Relaxed point defects in LuYAl2O6 (Pmn21)

Each is one defect in a periodic cell, named by the atoms that it adds and removes. Nearby atoms may have rearranged, and its site needn't be the most stable one. Unless it was free, the lattice is the bulk crystal's, which may come from another functional.

One Lu vacancy (Al16Lu7O48Y8, net moment 3 μB), relaxed in r2SCAN:
79
Lattice="0 0 10.2744 -7.3419 -5.3307 -5.1372 7.3419 -5.3307 5.1372" pbc="T T T"
O -3.68 -6.514 -2.11
O -5.857 -5.096 -1.512
O -1.484 -2.393 -1.024
O -3.701 -3.846 -0.505
Al -1.823 -9.333 -0.006
Al -5.507 -4.035 0.028
Al -1.828 -3.968 0
Y -3.707 -6.977 0.079
O 0 -9.469 0.43
O 0 -4.124 0.478
O -2.191 -5.552 1.007
O -5.175 -5.552 1.067
O -2.159 -8.232 1.549
O 2.159 -8.232 1.549
O -2.229 -2.901 1.516
O 0 -6.753 2.072
O 0 -1.479 2.076
Al -1.805 -6.571 2.545
Al 1.805 -6.571 2.545
Lu -3.663 -4.307 2.517
Y 0 -9.035 2.61
Al -1.834 -1.339 2.562
Al 1.834 -1.339 2.562
Y 0 -3.727 2.708
O -3.673 -6.522 2.989
O 3.673 -6.522 2.989
O -1.638 -5.018 3.534
O 1.638 -5.018 3.534
O -5.85 -5.093 3.622
O -1.581 -7.811 4.009
O 1.581 -7.811 4.009
O -1.502 -2.389 4.099
O 1.502 -2.389 4.099
O -3.702 -3.864 4.675
O 3.702 -3.864 4.675
Al -1.788 -4.089 5.139
Al 1.788 -4.089 5.139
Lu 0 -1.063 5.053
Y -3.664 -6.925 5.199
Y 3.664 -6.925 5.199
O 0 -9.464 5.543
O 0 -4.026 5.523
O -5.183 -5.551 6.198
O 5.183 -5.551 6.198
O -2.254 -5.516 6.25
O 2.254 -5.516 6.25
O -2.161 -8.232 6.66
O 2.161 -8.232 6.66
O -2.188 -2.919 6.678
O 2.188 -2.919 6.678
O 0 -1.447 7.223
O 0 -6.752 7.397
Lu -3.68 -4.307 7.609
Lu 3.68 -4.307 7.609
Y 0 -9.048 7.743
Al -1.876 -6.635 7.687
Al 1.876 -6.635 7.687
Y 0 -3.718 7.695
Al -1.832 -1.339 7.711
Al 1.832 -1.339 7.711
O 3.68 -6.514 8.165
O -1.494 -5.073 8.765
O 1.494 -5.073 8.765
O 5.857 -5.096 8.763
O -1.468 -7.72 9.228
O 1.468 -7.72 9.228
O 1.484 -2.393 9.25
O 3.701 -3.846 9.769
Lu 0 -6.294 10.175
Lu 0 -1.023 10.199
Al 1.823 -9.333 10.268
Al 1.828 -3.968 10.275
Al 5.507 -4.035 10.302
Y 3.707 -6.977 10.353
O 2.191 -5.552 11.282
O 5.175 -5.552 11.342
O 2.229 -2.901 11.79
Lu 3.663 -4.307 12.791
O 5.85 -5.093 13.896
